Relaxed point defects in Na2Ge2Se5 (Cmcm)

Each is one defect in a periodic cell, named by the atoms that it adds and removes. Nearby atoms may have rearranged, and its site needn't be the most stable one. Unless it was free, the lattice is the bulk crystal's, which may come from another functional.

One Se vacancy (Ge16Na16Se39, charge +2), loosely relaxed in r2SCAN+rVV10:
71
Lattice="0 -13.304 0 13.4141 0 0 6.707 -6.652 10.9908" pbc="T T T"
Na 4.769 -6.583 0.045
Na 8.637 -6.581 0.05
Se 4.695 -11.383 0.793
Se 8.712 -11.387 0.788
Se 2.052 -4.761 0.839
Se 11.349 -4.758 0.833
Ge 6.707 -10.083 0.888
Se 6.704 -4.466 0.933
Se 13.416 -11.339 0.992
Se 6.707 -14.184 2.721
Se 2.941 -14.105 2.742
Se 10.475 -14.105 2.742
Ge 4.814 -12.766 2.74
Ge 8.602 -12.767 2.739
Se 13.414 -7.636 2.744
Se 3.815 -7.399 2.748
Se 9.599 -7.396 2.746
Ge 1.859 -6.215 2.743
Ge 11.556 -6.216 2.738
Na 2.362 -10.152 2.756
Na 11.047 -10.148 2.753
Se 6.708 -8.656 2.754
Na 4.596 -3.284 2.763
Na 8.814 -3.28 2.765
Se 13.408 -11.332 4.51
Ge 6.708 -10.096 4.613
Se 11.366 -4.742 4.632
Se 15.48 -4.741 4.64
Se 6.709 -4.482 4.569
Se 4.706 -11.4 4.701
Se 8.715 -11.397 4.697
Na 11.406 -13.413 5.497
Na 15.408 -13.414 5.495
Na 4.783 -6.614 5.45
Na 8.645 -6.605 5.454
Ge 13.417 -4.229 5.63
Se 11.433 -8.535 6.145
Se 15.382 -8.543 6.138
Ge 13.406 -9.887 6.285
Ge 6.702 -16.442 6.437
Se 4.766 -15.053 6.432
Se 8.63 -15.047 6.425
Se 6.703 -8.721 6.444
Se 13.405 -15.473 6.555
Se 13.42 -5.601 7.937
Na 9.124 -9.761 8.043
Na 17.7 -9.778 8.031
Ge 15.33 -7.132 8.047
Ge 11.505 -7.125 8.054
Se 13.407 -11.234 8.21
Se 9.618 -5.852 8.169
Se 17.224 -5.867 8.159
Se 6.709 -17.89 8.296
Se 10.505 -12.514 8.316
Se 16.31 -12.528 8.322
Ge 8.614 -13.781 8.438
Ge 18.205 -13.789 8.445
Na 11.01 -16.406 8.451
Na 15.831 -16.426 8.467
Se 6.701 -12.257 8.54
Se 6.72 -8.817 9.94
Se 13.42 -15.339 10.065
Ge 13.416 -9.773 10.06
Se 11.489 -8.375 10.075
Se 15.357 -8.387 10.064
Ge 6.711 -16.537 10.216
Se 8.685 -15.181 10.349
Se 18.15 -15.188 10.361
Ge 6.707 -10.891 10.845
Na 8.715 -6.754 10.986
Na 18.121 -6.76 10.984

One Se vacancy (Ge16Na16Se39, charge -2), relaxed in r2SCAN+rVV10:
71
Lattice="0 -13.304 0 13.4141 0 0 6.707 -6.652 10.9908" pbc="T T T"
Na 1.933 -13.33 0.051
Na 8.77 -6.677 0.068
Se 11.341 -4.77 0.645
Se 8.667 -11.454 0.775
Se 4.653 -11.449 0.834
Ge 6.666 -10.12 0.83
Se 1.89 -4.508 0.895
Se 13.424 -11.222 1.024
Se 6.689 -4.694 0.984
Ge 13.184 -3.073 1.216
Na 9.152 -3.571 2.639
Se 10.491 -14.121 2.712
Ge 8.597 -12.812 2.73
Na 2.263 -9.939 2.728
Se 6.715 -8.715 2.742
Se 3.744 -7.372 2.68
Ge 1.896 -5.977 2.749
Ge 11.557 -5.918 2.71
Se 6.693 -14.234 2.776
Se 2.868 -14.117 2.83
Ge 4.782 -12.82 2.783
Na 11.146 -9.888 2.789
Se 13.412 -7.41 2.754
Na 4.276 -3.542 2.778
Se 9.69 -7.29 2.86
Ge 13.769 -2.898 4.211
Se 13.389 -11.214 4.48
Se 6.71 -4.672 4.518
Se 11.647 -4.344 4.483
Se 4.716 -11.426 4.722
Se 8.73 -11.432 4.675
Ge 6.72 -10.11 4.654
Se 15.524 -4.691 4.736
Na 4.635 -6.649 5.439
Na 11.495 -13.353 5.466
Na 15.349 -13.225 5.545
Na 8.691 -6.67 5.549
Se 4.687 -15.297 6.315
Se 8.69 -15.305 6.267
Se 11.407 -8.579 6.33
Se 15.373 -8.583 6.304
Ge 6.688 -16.601 6.353
Ge 13.391 -9.886 6.354
Se 13.478 -15.219 6.456
Se 6.706 -8.79 6.546
Na 11.3 -16.678 7.803
Na 15.57 -16.636 7.929
Se 6.712 -12.477 8.127
Ge 8.586 -13.9 8.198
Ge 18.242 -13.888 8.247
Se 10.457 -12.589 8.189
Se 13.408 -11.329 8.23
Se 6.701 -17.977 8.278
Se 16.366 -12.585 8.255
Ge 11.527 -7.249 8.303
Ge 15.284 -7.245 8.274
Se 9.661 -5.932 8.287
Se 17.163 -5.945 8.26
Se 13.405 -5.83 8.377
Na 8.843 -10.007 8.617
Na 17.976 -9.973 8.566
Se 13.388 -15.457 9.925
Se 6.693 -8.574 10.056
Ge 6.721 -16.534 10.153
Se 8.701 -15.219 10.176
Se 18.154 -15.228 10.217
Ge 13.412 -9.955 10.152
Se 11.413 -8.647 10.239
Se 15.411 -8.645 10.208
Na 11.366 -13.324 10.949
Na 18.189 -19.92 10.986

One Se vacancy (Ge16Na16Se39, charge +1, atomic moments summing to 0.6 μB), loosely relaxed in r2SCAN+rVV10:
71
Lattice="0 -13.304 0 13.4141 0 0 6.707 -6.652 10.9908" pbc="T T T"
Na 4.694 -6.581 0.062
Na 8.718 -6.589 0.079
Se 4.703 -11.395 0.786
Se 8.708 -11.397 0.785
Ge 6.708 -10.082 0.88
Se 2.122 -4.607 0.917
Se 11.269 -4.607 0.917
Se 13.417 -11.302 0.991
Se 6.709 -4.538 0.961
Se 6.708 -14.18 2.727
Se 2.922 -14.088 2.741
Se 10.492 -14.09 2.738
Ge 4.806 -12.766 2.737
Ge 8.611 -12.766 2.74
Se 13.412 -7.499 2.738
Ge 1.911 -6.138 2.732
Ge 11.503 -6.135 2.737
Na 2.32 -10.137 2.761
Na 11.091 -10.128 2.761
Se 6.708 -8.672 2.755
Se 3.771 -7.474 2.753
Se 9.641 -7.469 2.766
Na 4.575 -3.274 2.752
Na 8.837 -3.273 2.751
Se 13.408 -11.312 4.515
Se 6.707 -4.539 4.54
Ge 6.708 -10.094 4.623
Se 11.324 -4.603 4.571
Se 15.529 -4.611 4.571
Se 4.71 -11.407 4.699
Se 8.711 -11.405 4.699
Na 4.71 -6.595 5.437
Na 11.43 -13.42 5.49
Na 15.385 -13.413 5.495
Na 8.705 -6.59 5.45
Ge 13.424 -4.215 5.62
Se 11.437 -8.528 6.209
Se 15.376 -8.533 6.2
Ge 13.406 -9.884 6.307
Ge 6.702 -16.494 6.4
Se 4.732 -15.154 6.369
Se 8.664 -15.149 6.359
Se 6.699 -8.703 6.441
Se 13.416 -15.435 6.553
Na 9.075 -9.754 8.093
Na 17.74 -9.768 8.082
Ge 15.314 -7.164 8.147
Se 13.419 -5.671 8.085
Se 13.409 -11.256 8.22
Ge 11.521 -7.161 8.156
Se 9.632 -5.884 8.221
Se 17.208 -5.894 8.208
Se 6.708 -17.904 8.29
Ge 8.591 -13.81 8.328
Ge 18.226 -13.813 8.335
Se 10.485 -12.538 8.266
Se 16.328 -12.548 8.281
Se 6.701 -12.324 8.326
Na 11.052 -16.411 8.406
Na 15.798 -16.423 8.422
Se 6.707 -8.786 9.953
Se 13.422 -15.326 10.067
Ge 13.42 -9.833 10.1
Se 11.466 -8.468 10.144
Se 15.381 -8.475 10.132
Ge 6.715 -16.522 10.194
Se 8.682 -15.162 10.283
Se 18.161 -15.166 10.293
Ge 6.7 -10.899 10.855
Na 8.674 -6.76 10.988
Na 18.16 -6.759 10.986

One Se vacancy (Ge16Na16Se39, charge -1, atomic moments summing to 0.7 μB), loosely relaxed in r2SCAN+rVV10:
71
Lattice="0 -13.304 0 13.4141 0 0 6.707 -6.652 10.9908" pbc="T T T"
Na 1.972 -13.229 0.033
Na 11.459 -13.235 0.022
Na 8.721 -6.703 0.003
Se 8.698 -11.457 0.793
Se 4.695 -11.448 0.805
Ge 6.702 -10.128 0.822
Se 1.965 -4.633 0.831
Se 11.436 -4.647 0.809
Se 13.415 -11.197 1.02
Se 6.707 -4.681 0.973
Ge 13.403 -3.195 1.261
Se 10.503 -14.125 2.745
Ge 8.605 -12.825 2.745
Na 2.283 -9.988 2.744
Se 6.714 -8.731 2.736
Se 13.414 -7.471 2.749
Se 3.76 -7.394 2.745
Ge 1.894 -6.045 2.74
Ge 11.535 -6.026 2.739
Na 9.08 -3.553 2.729
Na 4.328 -3.532 2.739
Se 6.699 -14.236 2.763
Se 2.89 -14.108 2.766
Ge 4.797 -12.821 2.753
Na 11.136 -9.959 2.767
Se 9.657 -7.362 2.774
Ge 13.459 -3.112 4.196
Se 13.404 -11.202 4.483
Se 6.693 -4.663 4.527
Se 11.488 -4.563 4.613
Se 15.4 -4.605 4.63
Se 4.708 -11.425 4.69
Se 8.717 -11.431 4.682
Ge 6.712 -10.115 4.66
Na 11.456 -13.26 5.473
Na 15.375 -13.234 5.503
Na 4.681 -6.687 5.496
Na 8.697 -6.68 5.517
Se 4.698 -15.271 6.297
Se 8.693 -15.281 6.28
Se 13.425 -15.23 6.304
Ge 13.396 -9.863 6.348
Se 11.404 -8.566 6.316
Se 15.375 -8.551 6.3
Ge 6.694 -16.581 6.359
Se 6.7 -8.766 6.53
Na 11.263 -16.633 7.87
Na 15.589 -16.608 7.908
Se 6.715 -12.44 8.131
Ge 8.583 -13.876 8.213
Ge 18.253 -13.864 8.229
Se 10.468 -12.582 8.217
Se 16.373 -12.563 8.243
Se 13.414 -11.306 8.222
Se 6.696 -17.948 8.287
Ge 11.531 -7.232 8.286
Ge 15.279 -7.226 8.277
Se 9.651 -5.931 8.268
Se 17.167 -5.934 8.259
Se 13.403 -5.802 8.363
Na 8.884 -9.953 8.561
Na 17.961 -9.934 8.568
Se 13.421 -15.428 9.947
Ge 13.416 -9.933 10.144
Ge 6.713 -16.499 10.157
Se 8.702 -15.199 10.188
Se 18.149 -15.184 10.208
Se 6.724 -8.568 10.223
Se 11.418 -8.626 10.226
Se 15.413 -8.622 10.213
Na 11.405 -13.353 10.977

One Ge vacancy (Ge15Na16Se40, charge -4), relaxed in r2SCAN+rVV10:
71
Lattice="0 -13.304 0 13.4141 0 0 6.707 -6.652 10.9908" pbc="T T T"
Na 11.389 -13.206 0.098
Na 1.931 -0.107 0.051
Se 1.997 -4.716 0.551
Se 11.458 -4.826 0.814
Ge 13.488 -3.515 0.791
Se 4.735 -11.255 0.882
Se 8.745 -11.209 0.912
Se 13.533 -11.287 0.997
Se 6.772 -4.637 0.981
Ge 6.675 -9.815 1.203
Se 3.722 -6.882 2.648
Se 10.431 -14.151 2.689
Se 13.19 -7.921 2.743
Se 9.396 -7.145 2.75
Ge 11.601 -6.315 2.739
Na 3.752 -3.776 2.71
Na 9.209 -3.74 2.744
Se 13.427 -2.127 2.737
Se 6.732 -14.089 2.757
Se 2.968 -14.045 2.762
Ge 4.825 -12.684 2.793
Ge 8.652 -12.691 2.78
Na 10.975 -9.799 2.814
Na 2.433 -9.586 2.76
Se 5.802 -8.041 2.769
Ge 6.812 -9.876 4.31
Se 13.518 -11.3 4.516
Se 6.739 -4.682 4.536
Se 4.791 -11.254 4.685
Se 8.874 -11.343 4.713
Se 11.472 -4.827 4.667
Ge 13.506 -3.53 4.671
Se 15.433 -4.733 4.89
Na 11.374 -13.259 5.325
Na 15.352 -13.401 5.459
Na 4.737 -6.676 5.51
Na 8.697 -6.689 5.569
Ge 6.736 -16.597 6.341
Se 4.73 -15.301 6.29
Se 8.754 -15.331 6.271
Ge 13.46 -9.911 6.327
Se 11.474 -8.592 6.317
Se 15.447 -8.588 6.306
Se 13.211 -15.288 6.423
Se 6.788 -8.768 6.421
Na 15.537 -16.801 7.581
Se 6.762 -12.476 8.012
Se 10.539 -12.624 8.148
Na 17.969 -9.932 8.147
Ge 8.639 -13.895 8.178
Ge 18.306 -13.907 8.215
Se 16.42 -12.604 8.189
Se 6.74 -17.94 8.292
Na 11.239 -16.551 8.338
Se 13.463 -11.29 8.254
Ge 11.581 -7.254 8.282
Ge 15.329 -7.229 8.267
Se 17.23 -5.956 8.286
Se 9.702 -5.947 8.311
Se 13.447 -5.813 8.387
Na 8.799 -10.128 8.812
Se 6.488 -8.606 10.049
Se 13.46 -15.373 10.096
Ge 6.787 -16.527 10.192
Se 8.781 -15.211 10.165
Se 18.252 -15.163 10.23
Ge 13.468 -9.897 10.169
Se 11.467 -8.601 10.239
Se 15.472 -8.607 10.204
Na 15.412 -13.32 10.927
Na 11.475 -13.231 10.909

One interstitial Se atom (Ge16Na16Se41, charge -2), loosely relaxed in r2SCAN+rVV10:
73
Lattice="0 -13.304 0 13.4141 0 0 6.707 -6.652 10.9908" pbc="T T T"
Na 8.868 -6.388 0.041
Na 4.486 -6.409 0.063
Se 2.154 -4.169 0.23
Se 11.318 -4.071 0.176
Ge 13.461 -3.111 0.454
Se 4.753 -11.266 0.785
Se 8.652 -11.271 0.76
Ge 6.706 -9.899 0.848
Se 13.41 -11.051 1.122
Se 6.679 -4.4 1.25
Se 13.403 -6.176 1.28
Na 9.523 -3.358 2.394
Na 3.93 -3.378 2.465
Se 13.445 -1.931 2.611
Se 2.913 -13.851 2.713
Se 10.509 -13.863 2.678
Ge 4.872 -12.655 2.728
Ge 8.556 -12.655 2.71
Se 3.617 -7.574 2.747
Se 9.753 -7.518 2.726
Se 6.714 -14.127 2.77
Se 6.703 -8.539 2.778
Na 11.283 -10.069 3.044
Ge 11.842 -6.611 3.002
Ge 14.961 -6.624 3.011
Na 2.12 -10.11 3.072
Se 13.396 -7.842 4.339
Se 11.393 -4.695 4.399
Se 15.436 -4.719 4.419
Ge 13.422 -3.438 4.416
Se 6.665 -4.815 4.605
Se 4.749 -11.323 4.705
Se 8.71 -11.312 4.679
Ge 6.723 -9.985 4.66
Se 13.401 -11.546 4.83
Na 11.392 -13.569 5.451
Na 15.432 -13.547 5.497
Na 4.64 -6.772 5.463
Na 8.752 -6.731 5.462
Se 8.647 -15.38 6.21
Se 4.702 -15.365 6.252
Ge 6.674 -16.71 6.392
Se 13.428 -15.509 6.385
Se 11.284 -8.96 6.625
Se 15.503 -8.99 6.636
Se 6.727 -8.709 6.567
Ge 13.388 -10.178 6.68
Se 13.422 -5.848 7.742
Ge 8.571 -13.927 8.098
Ge 18.253 -13.898 8.133
Se 10.507 -12.728 8.11
Se 16.337 -12.668 8.141
Se 6.716 -12.467 8.099
Se 9.725 -5.843 8.147
Na 11.203 -16.487 8.212
Na 15.673 -16.547 8.204
Ge 11.56 -7.199 8.233
Ge 15.249 -7.238 8.245
Se 17.128 -5.94 8.179
Se 6.689 -17.979 8.394
Na 17.951 -9.793 8.488
Na 8.961 -9.823 8.552
Se 13.391 -11.361 8.725
Se 6.814 -8.016 9.896
Se 13.417 -15.129 10.04
Se 8.741 -15.195 10.11
Se 18.098 -15.168 10.144
Ge 6.704 -16.434 10.196
Ge 13.372 -9.687 10.393
Se 11.46 -8.276 10.356
Se 15.295 -8.298 10.37
Na 18.125 -19.772 10.976
Na 8.803 -19.634 10.983

One interstitial Se atom (Ge16Na16Se41, charge -1, atomic moments summing to 0.6 μB), loosely relaxed in r2SCAN+rVV10:
73
Lattice="0 -13.304 0 13.4141 0 0 6.707 -6.652 10.9908" pbc="T T T"
Na 4.619 -6.498 0.039
Na 8.74 -6.486 0.026
Se 2.021 -4.228 0.322
Se 11.467 -4.191 0.272
Ge 13.459 -2.955 0.544
Se 4.751 -11.245 0.809
Se 8.668 -11.246 0.793
Ge 6.711 -9.898 0.875
Se 13.409 -11.069 1.139
Se 13.428 -6.128 1.249
Se 6.681 -4.456 1.204
Na 9.446 -3.364 2.402
Na 4.009 -3.367 2.47
Se 6.713 -14.126 2.737
Se 2.918 -13.866 2.704
Se 10.506 -13.876 2.685
Ge 4.869 -12.666 2.729
Ge 8.56 -12.667 2.715
Se 3.648 -7.492 2.728
Se 9.745 -7.448 2.703
Se 13.431 -1.834 2.684
Se 6.712 -8.542 2.818
Na 2.174 -10.111 3.002
Na 11.227 -10.078 2.989
Ge 14.996 -6.55 3.028
Ge 11.82 -6.526 3.003
Se 13.39 -7.876 4.182
Se 15.444 -4.653 4.44
Se 11.38 -4.629 4.417
Ge 13.418 -3.393 4.459
Se 6.662 -4.782 4.585
Se 13.41 -11.53 4.747
Se 4.748 -11.338 4.704
Se 8.704 -11.338 4.689
Ge 6.724 -10.013 4.687
Na 11.398 -13.515 5.486
Na 15.436 -13.495 5.504
Na 4.69 -6.765 5.483
Na 8.707 -6.717 5.46
Se 8.667 -15.379 6.245
Se 4.686 -15.362 6.276
Ge 6.674 -16.69 6.384
Se 13.421 -15.472 6.426
Se 11.298 -8.965 6.548
Ge 13.397 -10.172 6.6
Se 15.493 -8.968 6.556
Se 6.729 -8.741 6.597
Se 13.419 -5.873 7.837
Ge 8.57 -13.93 8.136
Se 6.711 -12.484 8.069
Se 9.706 -5.878 8.131
Na 15.662 -16.564 8.233
Na 11.186 -16.53 8.235
Ge 18.249 -13.907 8.163
Se 10.49 -12.694 8.157
Se 16.341 -12.653 8.184
Ge 15.28 -7.258 8.219
Ge 11.537 -7.238 8.193
Se 17.136 -5.931 8.167
Se 6.694 -17.969 8.38
Na 8.943 -9.897 8.538
Na 17.944 -9.879 8.498
Se 13.391 -11.388 8.619
Se 6.791 -7.972 9.921
Se 13.411 -15.165 10.037
Ge 6.7 -16.464 10.208
Se 8.718 -15.202 10.15
Se 18.107 -15.188 10.173
Ge 13.383 -9.764 10.332
Se 11.455 -8.373 10.29
Se 15.322 -8.389 10.312
Na 18.097 -19.655 10.984
Na 8.817 -19.577 10.985

One interstitial Ge atom (Ge17Na16Se40, charge +4), relaxed in r2SCAN+rVV10:
73
Lattice="0 -13.304 0 13.4141 0 0 6.707 -6.652 10.9908" pbc="T T T"
Na 8.54 -6.658 0.007
Na 11.347 -0.002 -0.001
Se 1.857 -4.882 0.633
Se 11.558 -4.891 0.648
Se 4.701 -11.388 0.8
Se 8.708 -11.363 0.827
Ge 6.697 -10.09 0.832
Ge 13.417 -3.291 0.776
Se 6.705 -4.581 1.008
Se 13.412 -11.301 1.083
Se 13.408 -7.536 2.501
Se 6.701 -14.203 2.667
Se 2.936 -14.06 2.748
Ge 4.834 -12.778 2.737
Ge 8.568 -12.779 2.745
Se 3.827 -7.445 2.664
Se 9.577 -7.413 2.71
Se 13.415 -1.995 2.691
Se 10.464 -14.064 2.753
Se 6.689 -8.681 2.757
Ge 1.982 -6.122 2.77
Ge 11.439 -6.118 2.79
Na 4.625 -3.262 2.848
Na 2.445 -10.187 2.859
Na 10.96 -10.17 2.888
Na 8.79 -3.284 2.867
Se 13.427 -11.207 4.468
Se 15.436 -4.711 4.64
Se 6.689 -4.633 4.572
Ge 13.432 -3.407 4.581
Se 4.733 -11.437 4.72
Se 8.663 -11.444 4.732
Ge 6.699 -10.103 4.662
Se 11.437 -4.714 4.664
Na 11.478 -13.263 5.448
Na 15.375 -13.248 5.458
Na 4.746 -6.71 5.528
Na 8.649 -6.7 5.533
Se 11.46 -8.517 6.248
Se 4.691 -15.248 6.342
Se 8.683 -15.246 6.321
Ge 13.426 -9.855 6.325
Se 15.394 -8.524 6.264
Ge 6.692 -16.558 6.397
Se 13.433 -15.333 6.407
Se 6.699 -8.751 6.519
Na 11.332 -16.676 8.119
Na 15.497 -16.698 8.138
Na 9.167 -9.79 8.096
Na 17.68 -9.771 8.125
Ge 8.689 -13.836 8.191
Ge 18.14 -13.837 8.211
Se 13.435 -11.279 8.228
Ge 11.557 -7.183 8.235
Ge 15.286 -7.183 8.246
Se 9.661 -5.898 8.229
Se 17.184 -5.9 8.238
Se 6.709 -17.963 8.293
Se 10.55 -12.543 8.266
Se 16.296 -12.513 8.314
Se 13.421 -5.754 8.313
Se 6.715 -12.426 8.475
Se 6.714 -8.661 9.904
Se 13.417 -15.377 9.973
Ge 6.709 -16.671 10.211
Ge 13.426 -9.866 10.15
Se 11.414 -8.594 10.156
Se 15.421 -8.569 10.186
Se 8.568 -15.069 10.329
Se 18.27 -15.079 10.346
Ge 6.71 -13.305 10.984
Na 11.584 -13.298 10.964
Na 8.779 -6.656 10.986

One interstitial Ge atom (Ge17Na16Se40, charge +2), relaxed in r2SCAN+rVV10:
73
Lattice="0 -13.304 0 13.4141 0 0 6.707 -6.652 10.9908" pbc="T T T"
Na 8.605 -6.655 0.001
Se 4.709 -11.375 0.803
Se 8.701 -11.375 0.798
Ge 6.706 -10.076 0.843
Se 11.471 -4.753 0.78
Se 1.949 -4.75 0.773
Ge 13.418 -3.3 0.84
Se 13.418 -11.287 1.023
Se 6.708 -4.597 0.999
Se 6.704 -14.193 2.712
Se 10.465 -14.035 2.747
Ge 4.844 -12.754 2.745
Ge 8.567 -12.756 2.741
Se 6.713 -8.658 2.743
Se 13.419 -7.514 2.714
Se 3.805 -7.379 2.747
Se 13.414 -1.963 2.749
Se 2.944 -14.03 2.756
Na 2.398 -10.143 2.823
Na 11.008 -10.142 2.828
Se 9.616 -7.375 2.756
Ge 1.937 -6.081 2.82
Ge 11.489 -6.083 2.826
Na 4.539 -3.317 2.805
Na 8.876 -3.326 2.808
Se 13.413 -11.239 4.476
Se 6.705 -4.646 4.517
Ge 6.711 -10.068 4.645
Ge 13.422 -3.382 4.637
Se 4.734 -11.393 4.709
Se 8.684 -11.402 4.71
Se 11.43 -4.686 4.722
Se 15.423 -4.679 4.713
Na 11.468 -13.27 5.456
Na 15.358 -13.262 5.464
Na 4.76 -6.698 5.52
Na 8.658 -6.691 5.528
Ge 6.7 -16.578 6.349
Se 4.696 -15.283 6.267
Se 8.694 -15.278 6.253
Ge 13.413 -9.893 6.335
Se 11.44 -8.559 6.272
Se 15.389 -8.566 6.275
Se 13.415 -15.314 6.469
Se 6.71 -8.721 6.504
Ge 8.635 -13.88 8.15
Se 6.708 -18.001 8.234
Na 11.246 -16.633 8.178
Na 15.578 -16.645 8.176
Ge 18.191 -13.88 8.16
Se 10.509 -12.587 8.225
Se 16.32 -12.584 8.238
Se 13.411 -11.298 8.241
Na 9.115 -9.82 8.153
Na 17.723 -9.818 8.161
Ge 11.554 -7.202 8.239
Ge 15.279 -7.204 8.238
Se 9.656 -5.923 8.237
Se 17.179 -5.928 8.23
Se 6.708 -12.445 8.259
Se 13.418 -5.766 8.268
Se 13.415 -15.362 9.987
Se 6.71 -8.666 9.956
Ge 6.713 -16.656 10.136
Ge 13.418 -9.883 10.143
Se 8.661 -15.205 10.199
Se 18.185 -15.201 10.214
Se 11.422 -8.583 10.182
Se 15.414 -8.582 10.182
Ge 6.712 -13.303 10.984
Na 11.518 -13.305 10.988
Na 8.727 -6.655 10.99
Na 18.106 -6.653 10.989

One interstitial Ge atom (Ge17Na16Se40, charge +3, atomic moments summing to 0.7 μB), relaxed in r2SCAN+rVV10:
73
Lattice="0 -13.304 0 13.4141 0 0 6.707 -6.652 10.9908" pbc="T T T"
Na 8.563 -6.654 0.003
Na 11.376 -0.003 0.001
Se 1.902 -4.823 0.689
Se 11.516 -4.825 0.703
Se 4.707 -11.379 0.802
Se 8.711 -11.37 0.817
Ge 6.707 -10.085 0.835
Ge 13.419 -3.297 0.794
Se 6.699 -4.587 1.006
Se 13.414 -11.297 1.061
Se 13.421 -7.52 2.601
Se 6.705 -14.197 2.665
Se 2.942 -14.045 2.749
Ge 4.841 -12.766 2.737
Ge 8.573 -12.77 2.744
Se 6.706 -8.673 2.747
Se 3.821 -7.415 2.704
Se 9.595 -7.392 2.73
Se 13.417 -1.973 2.7
Se 10.466 -14.056 2.753
Ge 1.969 -6.099 2.785
Ge 11.465 -6.102 2.798
Na 4.597 -3.282 2.848
Na 2.433 -10.174 2.854
Na 10.974 -10.153 2.867
Na 8.807 -3.295 2.853
Se 13.42 -11.221 4.476
Ge 6.708 -10.087 4.649
Se 6.694 -4.639 4.564
Ge 13.431 -3.388 4.59
Se 4.742 -11.424 4.717
Se 8.671 -11.433 4.726
Se 11.441 -4.699 4.682
Se 15.435 -4.688 4.663
Na 11.476 -13.263 5.453
Na 15.379 -13.252 5.463
Na 4.744 -6.707 5.522
Na 8.648 -6.699 5.532
Se 4.687 -15.273 6.319
Se 8.684 -15.262 6.297
Ge 13.416 -9.872 6.334
Se 11.452 -8.529 6.255
Se 15.383 -8.536 6.267
Ge 6.693 -16.571 6.396
Se 13.43 -15.32 6.421
Se 6.703 -8.74 6.508
Na 11.316 -16.664 8.13
Na 15.525 -16.68 8.137
Na 9.148 -9.806 8.117
Na 17.692 -9.786 8.132
Ge 8.661 -13.859 8.181
Ge 18.157 -13.861 8.195
Se 10.529 -12.567 8.25
Se 13.418 -11.287 8.236
Ge 11.551 -7.19 8.235
Ge 15.283 -7.193 8.246
Se 9.659 -5.903 8.23
Se 17.181 -5.915 8.236
Se 6.707 -17.989 8.283
Se 16.304 -12.546 8.277
Se 13.419 -5.763 8.314
Se 6.705 -12.44 8.379
Se 6.713 -8.66 9.921
Se 13.422 -15.372 9.976
Ge 13.416 -9.875 10.147
Ge 6.705 -16.661 10.186
Se 11.412 -8.589 10.163
Se 15.415 -8.579 10.182
Se 8.609 -15.134 10.276
Se 18.223 -15.135 10.293
Ge 6.709 -13.305 10.986
Na 11.557 -13.306 10.976
Na 8.755 -6.651 10.985

Se in place of one Na atom (Ge16Na15Se41, charge +1), loosely relaxed in r2SCAN+rVV10:
72
Lattice="0 -13.304 0 13.4141 0 0 6.707 -6.652 10.9908" pbc="T T T"
Na 11.131 -0.045 0.045
Na 4.776 -6.726 0.054
Na 8.64 -6.721 0.07
Se 13.801 -11.698 0.683
Se 4.748 -11.457 0.839
Se 2.001 -4.741 0.823
Se 11.434 -4.719 0.845
Se 8.74 -11.369 0.923
Ge 6.702 -10.116 0.907
Se 6.712 -4.642 0.888
Ge 13.434 -3.458 0.981
Na 4.337 -3.395 2.69
Na 9.038 -3.398 2.652
Se 6.735 -14.207 2.831
Se 10.499 -14.005 2.841
Ge 4.855 -12.786 2.826
Na 2.563 -10.131 2.787
Se 6.713 -8.649 2.772
Se 13.393 -7.547 2.768
Se 3.765 -7.358 2.785
Se 9.605 -7.278 2.799
Ge 1.846 -6.109 2.793
Ge 11.555 -6.075 2.815
Se 13.451 -1.965 2.782
Se 2.955 -14.023 2.874
Ge 8.578 -12.759 2.854
Na 10.772 -9.948 3.097
Se 13.371 -11.149 4.346
Se 6.697 -4.487 4.37
Ge 6.702 -10.011 4.7
Se 11.421 -4.667 4.739
Se 15.395 -4.71 4.727
Ge 13.423 -3.379 4.684
Se 8.666 -11.363 4.813
Se 4.736 -11.341 4.755
Na 11.497 -13.242 5.538
Na 15.388 -13.231 5.539
Na 4.792 -6.546 5.493
Na 8.604 -6.535 5.498
Ge 6.7 -16.399 6.198
Ge 13.392 -9.823 6.237
Se 15.365 -8.49 6.199
Se 4.706 -15.126 6.31
Se 8.696 -15.113 6.255
Se 11.409 -8.49 6.302
Se 13.449 -15.291 6.507
Se 6.7 -8.64 6.548
Se 6.753 -17.975 7.947
Na 17.526 -10.025 7.887
Na 9.142 -10.016 8
Se 13.439 -11.307 8.08
Na 15.758 -16.516 8.217
Na 11.184 -16.359 8.243
Ge 15.3 -7.211 8.224
Se 17.201 -5.938 8.238
Se 9.761 -5.823 8.219
Ge 8.566 -13.875 8.288
Se 10.505 -12.654 8.318
Ge 11.618 -7.2 8.317
Se 13.46 -5.75 8.347
Ge 18.296 -13.94 8.368
Se 16.346 -12.733 8.392
Se 6.702 -12.444 8.465
Ge 6.803 -16.717 9.929
Se 13.454 -15.41 10.047
Ge 13.409 -9.943 10.032
Se 6.446 -8.792 10.038
Se 15.448 -8.684 10.097
Se 8.746 -15.371 10.157
Se 11.433 -8.616 10.207
Se 7.957 -6.798 10.152
Se 18.222 -15.464 10.251
